Relaxed structures from a DFT study of one Ne atom in organosilicate glass (SiCOH) with CH2 as a quarter of its bridges (modelled as Si32C16O48H32)

They can include metastable forms, forms that only their symmetry keeps from distorting, and reference structures, such as a clean host or a free molecule. Many lattices were held, and may come from another functional. Learned potentials proposed many of the starting structures, and made any amorphous part.

A cell of the film with one added Ne (16 C, 32 H, 1 Ne, 48 O and 32 Si atoms), relaxed in r2SCAN+rVV10:
129
Lattice="12.0024 0.1335 0.069 0.1336 11.9619 -0.0575 0.0689 -0.0571 11.9627" pbc="T T T"
H 7.168 0.193 0.14
H 1.133 5.556 0.082
Si 3.182 9.663 0.081
C 4.715 8.647 0.34
H 4.345 7.607 0.387
O 10.397 10.02 0.434
C 8.236 11.815 0.544
O 5.232 2.798 0.62
H 8.757 0.733 0.688
O 7.106 7.563 1.445
O 6.33 5.045 1.458
Si 10.411 6.52 1.516
O 2.349 9.845 1.475
H 9.083 4.493 1.683
Si 5.927 8.679 1.735
Si 5.681 3.628 1.913
O 11.876 6.016 2.021
Si 10.437 9.602 1.99
O 10.223 8.01 2.128
O 6.629 10.108 2.051
C 9.065 5.468 2.185
Si 7.344 6.113 2.165
Si 7.888 11.137 2.22
O 11.872 10.043 2.571
O 6.788 2.767 2.702
Si 1.394 9.411 2.718
O 2.299 5.386 2.798
O 9.216 10.347 2.761
O 4.417 3.865 2.877
O 1.378 7.814 2.969
Si 0.957 6.252 3.111
O 5.15 8.192 3.094
H 9.279 5.288 3.248
O 7.406 0.298 3.387
O 6.864 6.295 3.729
H 4.18 11.824 3.683
Si 3.463 4.8 3.779
Si 7.151 1.807 3.955
O 1.912 10.161 4.042
H 9.19 3.101 4.065
Si 5.532 7.081 4.221
H 5.261 10.54 4.179
O 4.316 6.041 4.404
H 11.437 5.143 4.534
C 4.509 11.241 4.557
H 2.227 2.968 4.746
C 0.229 5.717 4.745
Ne 11.883 1.61 4.805
C 8.603 2.541 4.805
O 5.87 1.683 4.957
H 9.251 1.707 5.115
C 2.676 3.886 5.152
Si 3.034 10.319 5.183
H 11.737 6.693 5.317
O 5.837 7.805 5.64
O 3.434 8.835 5.721
Si 5.148 0.486 5.773
H 3.42 3.568 5.894
Si 1.33 4.857 5.979
H 9.616 5.653 6.002
H 7.882 5.908 6.163
Si 8.476 3.494 6.434
O 2.371 11.137 6.427
C 8.728 5.335 6.565
Si 4.679 8.347 6.641
O 3.983 1.145 6.718
O 6.366 11.76 6.734
O 0.488 3.834 6.946
O 1.946 6.025 6.917
H 11.047 0.302 6.999
H 6.088 3.623 7.137
O 9.777 2.902 7.243
H 9.489 11.889 7.275
Si 2.693 0.426 7.405
O 1.455 1.441 7.43
H 6.755 2.002 7.374
C 6.98 3.071 7.462
O 4.212 7.151 7.603
O 5.16 9.582 7.551
C 10.308 0.215 7.807
Si 6.292 10.671 7.947
O 7.72 9.937 8.032
Si 0.851 2.771 8.116
Si 2.721 6.778 8.1
H 11.319 6.255 8.225
Si 8.933 5.879 8.363
O 8.382 7.414 8.416
H 1.178 10.594 8.425
Si 10.081 1.93 8.508
O 1.901 8.11 8.495
O 10.182 9.382 8.525
O 3.197 11.865 8.831
H 10.911 4.705 8.899
Si 8.662 8.924 8.89
O 11.547 2.482 9.048
C 10.69 5.776 8.993
Si 10.83 10.836 8.957
O 1.979 3.384 9.089
Si 7.385 3.424 9.229
O 7.976 4.951 9.324
C 0.586 10.405 9.327
O 2.905 5.846 9.39
C 5.909 11.422 9.592
H 6.409 0.354 9.737
C 8.733 2.236 9.785
Si 1.184 8.734 9.825
H 8.306 1.27 10.072
O 6.03 3.317 10.143
H 0.89 11.161 10.061
Si 4.204 11.936 10.105
Si 2.331 4.551 10.168
H 6.294 10.724 10.345
O 9.999 11.363 10.277
O 12.056 7.828 10.407
O 4.124 1.513 10.633
Si 11.482 6.312 10.594
H 9.205 2.627 10.698
C 8.365 9.093 10.713
H 7.291 9.065 10.92
O 2.298 8.807 11.009
Si 4.77 2.92 11.069
O 3.585 4.02 11.059
C 0.839 5.02 11.125
H 8.771 8.191 11.191
H 5.332 8.623 11.349
O 3.631 11.039 11.345
H 0.344 4.096 11.464
Si 9.254 10.546 11.462
O 10.424 6.411 11.857

A cell of the film with one added Ne (16 C, 32 H, 1 Ne, 48 O and 32 Si atoms), relaxed in r2SCAN+rVV10:
129
Lattice="12.0024 0.1335 0.069 0.1336 11.9619 -0.0575 0.0689 -0.0571 11.9627" pbc="T T T"
H 7.193 0.141 0.138
H 1.152 5.492 0.08
Si 3.207 9.608 0.076
C 4.743 8.597 0.339
H 4.376 7.556 0.386
O 10.422 9.968 0.432
C 8.261 11.764 0.542
O 5.249 2.744 0.621
H 8.781 0.683 0.685
O 6.363 4.99 1.438
O 7.131 7.513 1.448
Si 10.431 6.468 1.515
O 2.374 9.791 1.469
H 9.111 4.436 1.712
Si 5.953 8.63 1.737
Si 5.707 3.58 1.907
O 11.897 5.965 2.018
Si 10.462 9.55 1.989
O 10.244 7.959 2.127
O 6.657 10.058 2.054
C 9.089 5.42 2.194
Si 7.365 6.059 2.161
Si 7.915 11.088 2.219
O 11.899 9.987 2.568
O 6.812 2.719 2.699
Si 1.421 9.357 2.712
O 2.318 5.33 2.791
O 9.244 10.299 2.76
O 4.449 3.828 2.875
O 1.407 7.76 2.961
Si 0.979 6.2 3.106
O 5.176 8.145 3.095
H 9.302 5.262 3.26
O 7.434 0.252 3.383
O 6.871 6.23 3.721
H 4.205 11.773 3.678
Si 3.483 4.752 3.775
Si 7.177 1.76 3.952
O 1.939 10.106 4.036
H 9.189 3.087 4.057
Si 5.549 7.027 4.219
H 5.288 10.492 4.173
O 4.322 5.999 4.405
H 11.452 5.103 4.535
C 4.535 11.19 4.552
H 2.242 2.917 4.734
C 0.252 5.671 4.742
C 8.628 2.503 4.799
O 5.896 1.634 4.954
H 9.299 1.681 5.09
C 2.694 3.832 5.144
Ne 9.002 8.187 5.111
Si 3.061 10.265 5.178
H 11.769 6.651 5.316
O 5.862 7.747 5.638
O 3.462 8.781 5.715
Si 5.171 0.437 5.769
H 3.436 3.508 5.886
Si 1.351 4.804 5.973
H 9.638 5.598 6.007
H 7.904 5.857 6.162
Si 8.496 3.443 6.435
O 2.4 11.082 6.424
C 8.748 5.283 6.568
Si 4.703 8.292 6.639
O 4.004 1.095 6.711
O 6.387 11.711 6.733
O 0.507 3.783 6.941
O 1.973 5.969 6.912
H 11.07 0.252 6.996
H 6.107 3.568 7.138
O 9.796 2.848 7.243
H 9.513 11.833 7.271
Si 2.715 0.376 7.398
O 1.475 1.388 7.417
H 6.777 1.949 7.376
C 7 3.018 7.463
O 5.185 9.529 7.545
O 4.233 7.102 7.605
C 10.331 0.162 7.804
Si 6.315 10.62 7.943
O 7.743 9.885 8.027
Si 0.872 2.717 8.109
Si 2.742 6.722 8.098
H 11.337 6.203 8.223
Si 8.95 5.828 8.365
O 8.401 7.364 8.415
H 1.205 10.538 8.426
Si 10.102 1.877 8.507
O 1.915 8.05 8.491
O 10.204 9.33 8.523
O 3.216 11.819 8.826
H 10.93 4.653 8.899
Si 8.683 8.874 8.888
O 11.569 2.428 9.044
C 10.708 5.724 8.993
Si 10.856 10.784 8.954
O 2.001 3.327 9.083
Si 7.406 3.372 9.231
O 7.993 4.901 9.329
C 0.611 10.349 9.326
O 2.924 5.79 9.387
C 5.93 11.371 9.587
H 6.428 0.305 9.731
C 8.755 2.185 9.785
Si 1.206 8.677 9.824
H 8.327 1.219 10.074
O 6.05 3.262 10.144
H 0.914 11.104 10.061
Si 4.225 11.883 10.1
Si 2.35 4.494 10.164
H 6.315 10.675 10.341
O 10.028 11.312 10.276
O 12.078 7.774 10.413
O 4.145 1.458 10.634
Si 11.502 6.258 10.595
H 9.228 2.576 10.699
C 8.388 9.045 10.711
H 7.315 9.02 10.919
O 2.326 8.748 11.004
Si 4.789 2.866 11.068
O 3.603 3.964 11.057
C 0.856 4.961 11.121
H 8.793 8.142 11.188
H 5.362 8.573 11.35
O 3.653 10.983 11.336
H 0.361 4.037 11.456
Si 9.28 10.495 11.46
O 10.442 6.356 11.856
